Relaxed structures: F-43m CdTe(110) on I4/m Ba2CaWO6(112)

3 cells of CdTe(110) on 2 of Ba2CaWO6(112), with [1-1-2] along [1-10]; the film is strained by +4.8% and +4.8% in the plane and −3.7% along its normal. The learned potential PET-MAD placed the film on the substrate, for up to three pairs of terminations. DFT then relaxed up to 6 Å on each side of the interface, with the rest of the substrate held and the rest of the film rigid, and the same atoms of each slab alone.

The strained slab of F-43m CdTe(110) alone (30 Cd and 30 Te atoms), relaxed in r2SCAN+rVV10:
60
Lattice="0 8.3789 0 -11.8516 0 0 0 0 33.6" pbc="T T F"
Te -3.743 1.487 6.705
Te -7.695 4.279 6.7
Te -11.646 7.073 6.699
Cd -6.426 1.877 7.439
Cd -10.379 4.67 7.441
Cd -2.479 7.462 7.44
Cd -10.676 0.071 8.964
Te -11.728 2.778 9.024
Cd -2.775 2.866 8.967
Te -3.828 5.572 9.024
Cd -6.727 5.656 8.964
Te -7.775 8.364 9.023
Te -3.817 1.408 11.238
Cd -6.727 1.481 11.238
Te -7.768 4.201 11.238
Cd -10.677 4.274 11.238
Te -11.719 6.994 11.238
Cd -2.776 7.067 11.238
Te -7.768 0.012 13.46
Cd -10.677 0.085 13.46
Te -11.719 2.805 13.46
Cd -2.776 2.878 13.46
Te -3.817 5.598 13.46
Cd -6.727 5.671 13.46
Te -3.817 1.408 15.681
Cd -6.727 1.481 15.682
Te -7.768 4.201 15.681
Cd -10.677 4.274 15.682
Te -11.719 6.994 15.681
Cd -2.776 7.067 15.682
Te -7.768 0.012 17.903
Cd -10.677 0.085 17.903
Te -11.719 2.805 17.903
Cd -2.776 2.878 17.903
Te -3.817 5.598 17.903
Cd -6.727 5.671 17.903
Te -3.817 1.408 20.125
Cd -6.727 1.481 20.125
Te -7.768 4.201 20.125
Cd -10.677 4.274 20.125
Te -11.719 6.994 20.125
Cd -2.776 7.067 20.125
Te -7.768 0.012 22.347
Cd -10.677 0.085 22.347
Te -11.719 2.805 22.347
Cd -2.776 2.878 22.347
Te -3.817 5.598 22.347
Cd -6.727 5.671 22.347
Te -3.822 1.388 24.573
Cd -6.726 1.467 24.627
Te -7.773 4.181 24.573
Cd -10.677 4.26 24.627
Te -11.723 6.973 24.573
Cd -2.776 7.053 24.627
Cd -10.378 0.482 26.161
Cd -2.477 3.275 26.161
Cd -6.427 6.068 26.161
Te -7.692 0.095 26.901
Te -11.642 2.888 26.901
Te -3.741 5.681 26.901

The interface (28 Ba, 14 Ca, 30 Cd, 84 O, 30 Te and 14 W atoms), relaxed in r2SCAN+rVV10:
200
Lattice="0 8.3789 0 -11.8516 0 0 0 0 56" pbc="T T F"
O -10.387 4.168 6.918
O -7.382 4.214 6.917
O -4.461 4.168 6.918
O -1.456 4.214 6.917
W -11.848 4.184 7.98
W -5.923 4.184 7.98
O -5.957 2.238 8.17
O -0.032 2.238 8.17
O -11.81 6.133 8.185
O -5.884 6.133 8.185
Ca -11.846 8.377 8.249
Ca -5.921 8.377 8.249
Ba -8.879 2.39 8.266
Ba -2.953 2.39 8.266
Ba -8.89 5.981 8.264
Ba -2.965 5.981 8.264
O -10.49 4.155 9.555
O -7.274 4.201 9.553
O -4.564 4.155 9.555
O -1.348 4.201 9.553
O -10.209 0.049 9.658
O -4.283 0.049 9.658
O -7.562 8.356 9.658
O -1.636 8.356 9.658
Ba -11.844 2.188 11.037
Ba -5.918 2.188 11.037
Ba -11.845 6.189 11.04
Ba -5.919 6.189 11.04
O -8.842 1.911 11.108
O -2.917 1.911 11.108
Ca -8.883 4.187 11.129
Ca -2.957 4.187 11.129
O -8.932 6.461 11.055
O -3.006 6.461 11.055
W -8.883 8.374 11.089
W -2.958 8.374 11.089
O -10.242 0 12.435
O -4.316 0 12.435
O -7.526 8.325 12.434
O -1.6 8.325 12.434
O -10.489 4.189 12.681
O -7.279 4.244 12.681
O -4.563 4.189 12.681
O -1.353 4.244 12.681
Ca -11.847 0 14.039
Ca -5.922 0 14.039
Ba -8.884 2.095 14.039
Ba -2.959 2.095 14.039
O -5.96 2.269 14.001
O -0.034 2.269 14.001
W -11.847 4.189 14.039
W -5.922 4.189 14.039
Ba -8.884 6.284 14.039
Ba -2.959 6.284 14.039
O -11.809 6.11 14.077
O -5.883 6.11 14.077
O -10.49 4.135 15.397
O -4.564 4.135 15.397
O -7.28 4.189 15.397
O -1.355 4.189 15.397
O -7.527 0 15.644
O -1.601 0 15.644
O -10.243 0.054 15.644
O -4.317 0.054 15.644
W -8.886 0 17.002
W -2.96 0 17.002
O -8.847 1.921 17.04
O -2.921 1.921 17.04
Ba -11.848 2.095 17.002
Ba -5.923 2.095 17.002
Ca -8.886 4.189 17.002
Ca -2.96 4.189 17.002
Ba -11.848 6.284 17.002
Ba -5.923 6.284 17.002
O -8.924 6.458 16.964
O -2.998 6.458 16.964
O -10.244 0 18.36
O -4.319 0 18.36
O -7.528 8.325 18.36
O -1.602 8.325 18.36
O -10.491 4.189 18.607
O -7.282 4.244 18.607
O -4.565 4.189 18.607
O -1.356 4.244 18.607
O -5.962 2.269 19.927
O -0.036 2.269 19.927
Ca -11.85 0 19.965
Ca -5.924 0 19.965
Ba -8.887 2.095 19.965
Ba -2.961 2.095 19.965
W -11.85 4.189 19.965
W -5.924 4.189 19.965
O -11.811 6.11 20.003
O -5.886 6.11 20.003
Ba -8.887 6.284 19.965
Ba -2.961 6.284 19.965
O -10.492 4.135 21.323
O -4.566 4.135 21.323
O -7.283 4.189 21.323
O -1.357 4.189 21.323
O -7.529 0 21.569
O -1.603 0 21.569
O -10.245 0.054 21.57
O -4.32 0.054 21.57
W -8.885 0.002 22.921
W -2.96 0.024 22.913
O -8.809 1.912 22.948
O -2.885 1.929 22.912
Ba -5.926 2.142 22.937
Ba -11.848 2.181 22.95
Ca -8.896 4.191 22.866
Ca -2.958 4.197 22.873
Ba -5.927 6.229 22.932
Ba -0.001 6.23 22.947
O -8.986 6.465 22.876
O -3.027 6.482 22.905
O -7.542 8.226 24.331
O -1.631 8.345 24.342
O -10.198 0.077 24.362
O -4.287 0.093 24.35
O -4.534 4.085 24.45
O -10.505 4.187 24.436
O -7.285 4.277 24.408
O -1.396 4.237 24.487
O -6.215 2.222 25.667
Ba -8.918 2.343 25.749
Ba -2.876 2.32 25.73
Ba -8.922 6.076 25.732
O -5.691 6.087 25.708
Ba -2.963 6.088 25.683
O -11.788 6.162 25.707
Ca 0.001 0.034 25.826
O -0.073 2.32 25.79
Ca -5.918 8.361 25.826
W -5.955 4.162 25.873
W -11.823 4.241 25.973
O -4.578 3.747 27.084
O -10.4 4.249 27.069
O -7.296 4.444 27.051
O -1.402 4.37 27.183
Te -0.239 8.14 28.98
Te -8 2.287 29.142
Cd -1.424 5.445 29.129
Te -4.189 6.147 29.088
Cd -5.334 3.533 29.168
Cd -9.452 0.048 29.857
Te -4.122 1.607 31.066
Cd -9.163 3.984 31.068
Cd -1.264 1.365 31.176
Te -0.175 4.037 31.201
Te -8.002 6.645 31.37
Cd -5.12 7.3 31.409
Cd -9.104 0.01 33.42
Te -8.063 2.73 33.42
Cd -5.154 2.803 33.42
Te -4.112 5.523 33.42
Cd -1.203 5.596 33.42
Te -0.162 8.316 33.42
Te -4.112 1.333 35.641
Cd -1.203 1.406 35.642
Te -0.162 4.126 35.641
Cd -9.104 4.199 35.642
Te -8.063 6.919 35.641
Cd -5.154 6.992 35.642
Cd -9.104 0.01 37.864
Te -8.063 2.73 37.863
Cd -5.154 2.803 37.864
Te -4.112 5.523 37.863
Cd -1.203 5.596 37.864
Te -0.162 8.316 37.863
Te -4.112 1.333 40.085
Cd -1.203 1.406 40.085
Te -0.162 4.126 40.085
Cd -9.104 4.199 40.085
Te -8.063 6.919 40.085
Cd -5.154 6.992 40.085
Cd -9.104 0.01 42.307
Te -8.063 2.73 42.307
Cd -5.154 2.803 42.307
Te -4.112 5.523 42.307
Cd -1.203 5.596 42.307
Te -0.162 8.316 42.307
Te -4.112 1.333 44.529
Cd -1.203 1.406 44.529
Te -0.162 4.126 44.529
Cd -9.104 4.199 44.529
Te -8.063 6.919 44.529
Cd -5.154 6.992 44.529
Te -8.058 2.709 46.755
Cd -5.154 2.788 46.809
Te -4.108 5.502 46.755
Cd -1.204 5.581 46.809
Te -0.157 8.295 46.755
Cd -9.105 8.374 46.809
Cd -1.503 1.804 48.343
Cd -9.404 4.597 48.343
Cd -5.453 7.39 48.343
Te -4.189 1.417 49.083
Te -0.238 4.21 49.083
Te -8.139 7.002 49.083
